Relaxed point defects in Ga7BN8 (Cm)

Each is one defect in a periodic cell, named by the atoms that it adds and removes. Nearby atoms may have rearranged, and its site needn't be the most stable one. Unless it was free, the lattice is the bulk crystal's, which may come from another functional.

One N vacancy (B6Ga42N47, net moment 1 μB), relaxed in r2SCAN:
95
Lattice="-10.1269 0 -0.0104 15.1903 9.3231 0.0156 15.1562 9.3231 -10.7565" pbc="T T T"
Ga 15.147 15.531 -10.752
N 8.329 9.31 -10.739
N 13.371 12.35 -10.655
Ga 15.305 12.392 -10.709
Ga 20.382 15.537 -10.735
Ga 25.445 18.636 -10.744
Ga 12.684 10.725 -9.802
Ga 7.643 10.831 -9.811
N 15.837 10.815 -9.786
N 10.735 10.915 -9.836
Ga 12.673 13.906 -9.799
N 20.88 13.949 -9.8
N 15.8 14 -9.8
Ga 17.74 14.007 -9.83
Ga 17.779 17.046 -9.842
N 20.907 17.115 -9.805
Ga 22.839 17.117 -9.8
N 25.974 17.058 -9.814
N 3.17 7.526 -7.956
Ga 5.136 7.768 -7.999
Ga 10.27 7.804 -7.993
Ga 10.234 10.884 -8.004
Ga 15.256 13.967 -7.971
Ga 20.274 14.026 -7.996
N 8.292 7.954 -7.92
N 8.263 10.715 -7.917
Ga 15.212 10.717 -7.949
N 18.32 14.129 -7.925
N 13.247 13.842 -7.847
Ga 12.906 9.419 -7.348
N 0.931 6.21 -7.156
B 2.578 6.214 -7.154
N 15.85 12.372 -7.151
N 5.781 6.219 -7.125
Ga 7.666 6.313 -7.088
N 6.117 9.252 -7.116
B 7.687 9.302 -7.103
N 10.949 9.372 -7.139
Ga 17.759 12.404 -7.124
N 11.086 12.528 -7.094
B 12.544 12.884 -6.88
N 3.102 6.215 -5.569
N 8.22 9.333 -5.533
N 13.191 12.527 -5.541
Ga 0.153 6.227 -5.37
Ga 5.044 6.234 -5.376
Ga 5.219 9.334 -5.389
Ga 10.17 9.34 -5.401
N 13.415 9.364 -5.436
Ga 15.165 12.442 -5.39
N 18.454 12.441 -5.353
N 8.348 6.236 -5.325
Ga 10.241 12.45 -5.324
Ga 2.58 4.641 -4.451
Ga 12.729 7.831 -4.508
Ga 12.712 10.852 -4.472
N 0.646 4.636 -4.44
N 5.713 4.712 -4.414
Ga 7.638 4.762 -4.351
N 5.735 7.756 -4.437
Ga 7.669 7.771 -4.42
N 10.801 7.807 -4.441
Ga 7.658 10.912 -4.442
N 10.791 10.87 -4.43
N 15.846 10.922 -4.439
N 3.158 4.481 -2.551
Ga 0.083 4.653 -2.605
Ga 5.128 4.658 -2.594
Ga 5.142 7.771 -2.624
Ga 10.213 7.761 -2.62
N 3.168 7.926 -2.609
N 13.299 10.713 -2.571
Ga 10.208 10.875 -2.608
Ga 15.267 10.871 -2.615
N -1.894 4.819 -2.495
N 8.24 7.589 -2.522
N 8.231 11.044 -2.54
N -4.343 3.105 -1.75
N 0.93 3.096 -1.753
Ga 2.611 6.217 -1.765
N 6.01 6.214 -1.756
N 5.792 9.321 -1.759
N 11.07 9.314 -1.776
B 12.723 9.283 -1.781
Ga -2.452 3.068 -1.699
B 2.57 3.099 -1.742
N 0.72 6.211 -1.747
B 7.645 6.203 -1.716
Ga 7.678 9.319 -1.732
N 13.254 9.254 -0.273
N 3.09 3.1 -0.172
N 8.169 6.187 -0.13
Ga 5.037 3.107 0
N 3.3 6.19 0.002
Ga 5.063 9.313 -0.009
